Relaxed surfaces of ZrCuGe (Pnma)

Miller indices refer to the conventional cell with roughly a = 6.6 Å, b = 4.0 Å, c = 7.4 Å. A slab's termination, or an adsorbate's site, needn't be the most stable one. Unless it was free, the lattice is the bulk crystal's, which may come from another functional.

A (101) slab (8 Cu, 8 Ge and 8 Zr atoms), relaxed in RPBE:
24
Lattice="4.0432 0 0 0 10.0198 0 0 0 24.0136" pbc="T T F"
Ge 3.032 4.338 7.729
Cu 1.011 9.383 7.78
Cu 1.011 3.153 8.313
Zr 1.011 6.117 8.532
Ge 3.032 8.185 8.538
Zr 3.032 1.092 8.586
Ge 1.011 1.776 10.449
Zr 3.032 3.835 10.47
Zr 1.011 8.934 10.532
Cu 3.032 6.885 10.716
Ge 1.011 5.694 11.363
Cu 3.032 0.953 11.543
Cu 1.011 3.44 12.471
Ge 3.032 8.719 12.65
Cu 1.011 7.528 13.298
Zr 1.011 0.558 13.543
Zr 3.032 5.479 13.482
Ge 3.032 2.617 13.564
Zr 1.011 3.302 15.428
Ge 1.011 6.228 15.475
Zr 3.032 8.296 15.482
Cu 3.032 1.241 15.701
Cu 3.032 5.03 16.234
Ge 1.011 0.055 16.285

A (101) slab with H added as an adsorbate (16 Cu, 16 Ge, 1 H and 16 Zr atoms), relaxed in RPBE with the first 24 atoms held:
49
Lattice="8.0863 0 0 0 10.0198 0 0 0 24.0136" pbc="T T F"
Ge 3.032 4.338 6.479
Ge 7.076 4.338 6.479
Cu 1.011 9.383 6.53
Cu 5.054 9.383 6.53
Cu 1.011 3.153 7.063
Cu 5.054 3.153 7.063
Zr 3.032 1.092 7.336
Zr 7.076 1.092 7.336
Zr 1.011 6.117 7.282
Zr 5.054 6.117 7.282
Ge 3.032 8.185 7.288
Ge 7.076 8.185 7.288
Ge 1.011 1.776 9.199
Ge 5.054 1.776 9.199
Zr 3.032 3.835 9.22
Zr 7.076 3.835 9.22
Zr 1.011 8.934 9.282
Zr 5.054 8.934 9.282
Cu 3.032 6.885 9.466
Cu 7.076 6.885 9.466
Ge 1.011 5.694 10.113
Ge 5.054 5.694 10.113
Cu 3.032 0.953 10.293
Cu 7.076 0.953 10.293
Cu 0.992 3.441 11.227
Cu 5.073 3.441 11.227
Ge 3.032 8.723 11.403
Ge 7.076 8.711 11.395
Cu 1.01 7.526 12.051
Cu 5.055 7.526 12.051
Zr 3.032 5.495 12.183
Zr 7.076 5.479 12.24
Zr 0.989 0.562 12.296
Zr 5.076 0.562 12.296
Ge 3.032 2.617 12.261
Ge 7.076 2.628 12.364
Zr 1.155 3.299 14.206
Zr 4.91 3.299 14.206
Ge 0.98 6.207 14.223
Ge 5.084 6.207 14.223
Zr 3.032 8.263 14.227
Zr 7.076 8.297 14.221
Cu 3.032 1.146 14.389
Cu 7.076 1.288 14.483
Ge 1.002 0.038 15.03
Ge 5.063 0.038 15.03
Cu 7.076 4.868 14.96
Cu 3.032 5.237 15.03
H 3.032 3.553 15.346
